Relaxed surfaces of TbScGe (I4/mmm)

Miller indices refer to the conventional cell with roughly a = 4.2 Å, c = 15.3 Å. A slab's termination, or an adsorbate's site, needn't be the most stable one. Unless it was free, the lattice is the bulk crystal's, which may come from another functional.

A (001) slab (4 Ge, 4 Sc and 4 Tb atoms), relaxed in PBEsol:
12
Lattice="4.1925 0 0 0 4.1925 0 0 0 28.5132" pbc="T T F"
Tb 0 0 7.792
Ge 2.096 2.096 8.409
Sc 2.096 0 10.404
Sc 0 2.096 10.404
Ge 2.096 2.096 12.384
Tb 0 0 13.146
Tb 2.096 2.096 15.367
Ge 0 0 16.129
Sc 2.096 0 18.109
Sc 0 2.096 18.109
Ge 0 0 20.104
Tb 2.096 2.096 20.721
